Relaxed surfaces of Al4SbAs3 (P-43m)

Miller indices refer to the conventional cell with roughly a = 5.9 Å. A slab's termination, or an adsorbate's site, needn't be the most stable one. Unless it was free, the lattice is the bulk crystal's, which may come from another functional.

A (110) slab (12 Al, 9 As and 3 Sb atoms), relaxed in r2SCAN+rVV10 with the first 8 atoms held:
24
Lattice="5.7898 0 0 0 8.188 0 0 0 24.5898" pbc="T T F"
Sb 0 0 11.234
Al 4.289 2.122 11.234
As 0 4.094 11.234
Al 4.289 6.066 11.234
Al 1.5 4.094 13.206
As 2.895 2.047 13.281
As 2.895 6.141 13.281
Al 1.5 0 13.356
Sb 0.19 4.094 6.746
As 0.117 0 7.016
Al 4.73 1.996 7.679
Al 4.73 6.192 7.679
Al 1.492 0 9.056
Al 1.405 4.094 9.132
As 2.854 2.072 9.22
As 2.854 6.116 9.22
As 5.753 0 15.313
Al 4.251 1.957 15.373
Sb 5.765 4.094 15.361
Al 4.251 6.231 15.373
Al 1.801 0 16.9
Al 2.02 4.094 16.958
As 3.066 1.975 17.53
As 3.066 6.213 17.53

A (100) slab (24 Al, 18 As and 6 Sb atoms), relaxed in r2SCAN+rVV10:
48
Lattice="5.7898 0 0 0 11.5796 0 0 0 31.6493" pbc="T T F"
Sb 5.059 11.204 6.973
As 3.179 9.245 7.178
Al 1.33 10.266 8.562
Al 4.116 1.452 8.746
Al 4.034 7.781 8.87
Al 2.238 3.487 8.973
As 2.928 5.777 9.858
As 0.037 2.874 9.951
As 0.119 8.69 10.074
As 2.739 11.576 10.166
Al 4.369 4.326 11.352
Al 1.56 7.224 11.412
Al 4.252 10.062 11.411
Al 1.452 1.536 11.525
As 2.925 2.958 12.91
Sb 0.031 5.782 12.928
As 2.906 8.646 12.934
Sb 5.722 11.575 12.95
Al 4.255 1.523 14.436
Al 1.529 4.298 14.449
Al 4.314 7.284 14.432
Al 1.482 10.069 14.405
As 2.86 0.006 15.809
As 0 2.895 15.818
As 2.929 5.795 15.841
As 0 8.685 15.831
Al 1.476 1.494 17.217
Al 4.308 4.279 17.245
Al 1.535 7.313 17.214
Al 4.26 10.088 17.2
As 2.883 2.856 18.715
Sb 0.068 5.785 18.699
As 2.864 8.748 18.739
Sb 5.759 11.571 18.721
Al 4.338 7.326 20.124
Al 4.229 1.434 20.238
Al 1.538 4.272 20.238
Al 1.421 10.116 20.297
As 3.051 5.786 21.484
As 5.671 2.901 21.575
As 5.753 8.664 21.699
As 2.862 11.567 21.791
Al 3.552 9.277 22.676
Al 1.756 1.991 22.779
Al 1.674 7.242 22.903
Al 4.46 4.476 23.087
As 2.611 3.455 24.471
Sb 0.731 5.414 24.677

A (331) slab (32 Al, 24 As and 8 Sb atoms), relaxed in r2SCAN+rVV10 with the first 24 atoms held:
64
Lattice="8.188 0 0 4.094 17.8453 0 0 0 25.2503" pbc="T T F"
Al 2.122 2.297 11.125
Al 6.066 2.297 11.125
Al 8.188 11.339 11.076
Al 4.094 11.305 11.222
As 4.094 3.757 11.469
Sb 8.188 3.757 11.469
As 6.141 12.68 11.469
As 10.235 12.68 11.469
Al 8.188 16.975 12.404
Al 2.122 7.932 12.453
Al 6.066 7.932 12.453
Al 4.094 16.94 12.55
As 2.047 0.47 12.797
As 6.141 0.47 12.797
As 4.094 9.392 12.797
Sb 8.188 9.392 12.797
Al 4.094 4.765 13.733
Al 6.066 13.567 13.781
Al 10.31 13.567 13.781
Al 8.188 4.73 13.878
As 2.047 6.105 14.126
As 6.141 6.105 14.126
As 4.094 15.028 14.126
Sb 8.188 15.028 14.126
Sb 4.094 5.038 7.13
As 8.188 4.947 7.355
Al 8.188 17.654 7.676
Al 1.976 3.652 7.784
Al 6.212 3.652 7.784
Sb 4.094 10.684 8.559
As 2.213 1.441 8.765
As 5.975 1.441 8.765
As 8.188 10.389 8.855
Al 8.188 0.632 8.975
Al 6.126 9.158 9.136
Al 10.25 9.158 9.136
Al 8.188 5.725 9.69
Al 4.094 5.595 9.762
Sb 4.094 16.023 9.921
As 8.188 16.171 10.002
As 2.078 6.982 10.164
As 6.11 6.982 10.164
Al 6.31 14.739 10.328
Al 10.066 14.739 10.328
Al 4.094 10.446 15.108
Al 1.963 1.355 15.176
Al 6.225 1.355 15.176
Al 8.188 10.942 15.336
As 8.188 2.814 15.447
Sb 4.094 2.84 15.545
As 6.02 11.947 15.517
As 10.356 11.947 15.517
As 8.188 8.581 15.81
Al 4.094 16.468 16.081
Al 8.188 16.646 16.162
Al 2.112 7.262 16.321
Al 6.076 7.262 16.321
As 6.078 17.523 16.979
As 10.298 17.523 16.979
Sb 4.094 8.786 17.127
Al 8.188 4.42 17.304
Al 4.094 4.718 17.409
As 1.943 5.571 18.142
As 6.245 5.571 18.142

A (311) slab (24 Al, 18 As and 6 Sb atoms), relaxed in r2SCAN+rVV10 with the first 16 atoms held:
48
Lattice="8.188 0 0 4.094 13.5782 0 0 0 23.5247" pbc="T T F"
Sb 4.094 6.172 10.631
As 8.188 6.172 10.631
As 6.141 12.961 10.631
As 10.235 12.961 10.631
Al 2.122 1.829 11.02
Al 6.066 1.829 11.02
Al 8.188 8.596 11.148
Al 4.094 8.731 11.084
As 4.094 2.469 12.377
Sb 8.188 2.469 12.377
As 6.141 9.258 12.377
As 10.235 9.258 12.377
Al 8.188 5.028 12.829
Al 6.066 11.704 12.766
Al 10.31 11.704 12.766
Al 4.094 4.892 12.893
Sb 4.925 13.463 6.849
As 5.372 6.65 7.032
As 2.825 6.675 7.016
As 7.643 13.576 7.071
Al 3.969 2.136 8.035
Al 8.291 2.086 8.034
Al 5.902 8.75 8.036
Al 10.494 8.773 8.025
Sb 8.196 9.832 8.708
As 6.143 3.037 8.779
As 2.024 3.253 8.92
As 4.106 10.057 8.957
Al 6.169 5.57 9.207
Al 2.005 5.703 9.224
Al 4.144 12.525 9.309
Al 8.138 12.503 9.286
As 6.178 5.64 14.045
As 2.022 5.611 14.054
As 4.102 12.374 14.06
Sb 8.145 12.389 14.136
Al 6.234 8.086 14.605
Al 4.116 1.376 14.718
Al 10.296 8.014 14.661
Al 8.18 1.251 14.757
Al 2.796 3.901 15.598
Al 5.423 3.918 15.586
Al 9.007 10.512 15.726
Al 3.384 10.656 15.659
As 2.036 1.711 16.038
As 8.235 8.299 15.961
As 6.167 1.729 16.065
Sb 4.239 8.328 16.287

A (110) slab (24 Al, 18 As and 6 Sb atoms), relaxed in r2SCAN+rVV10:
48
Lattice="8.188 0 0 0 11.5796 0 0 0 26.7117" pbc="T T F"
As 2.123 8.564 7.066
As 6.065 8.564 7.066
Al 0 9.467 7.673
Al 4.094 9.736 7.737
Sb 0 5.615 8.851
Sb 0 0.155 9.049
As 4.094 5.75 9.042
Al 2.116 7.168 9.165
Al 6.072 7.168 9.165
As 4.094 0.086 9.301
Al 2.123 1.349 9.883
Al 6.065 1.349 9.883
Al 4.094 4.534 11.102
Al 0 4.564 11.216
As 2.007 8.74 11.192
As 6.181 8.74 11.192
Al 4.094 10.061 11.32
As 2.044 3.128 11.449
As 6.144 3.128 11.449
Al 0 10.193 11.377
As 0 5.912 13.346
Sb 4.094 5.908 13.344
Al 1.956 7.429 13.27
Al 6.231 7.429 13.27
As 0 0.122 13.366
Sb 4.094 0.118 13.368
Al 1.956 1.639 13.441
Al 6.231 1.639 13.441
Al 0 4.403 15.335
As 2.044 8.918 15.263
As 6.144 8.918 15.263
Al 4.094 4.272 15.392
As 2.007 2.951 15.52
As 6.181 2.951 15.52
Al 0 10.354 15.496
Al 4.094 10.324 15.61
Al 2.123 7.139 16.828
Al 6.065 7.139 16.828
As 4.094 5.876 17.41
Al 2.116 1.379 17.547
Al 6.072 1.379 17.547
Sb 0 5.945 17.663
As 4.094 11.54 17.67
Sb 0 11.405 17.861
Al 0 3.677 19.039
Al 4.094 3.946 18.975
As 2.123 2.774 19.646
As 6.065 2.774 19.646
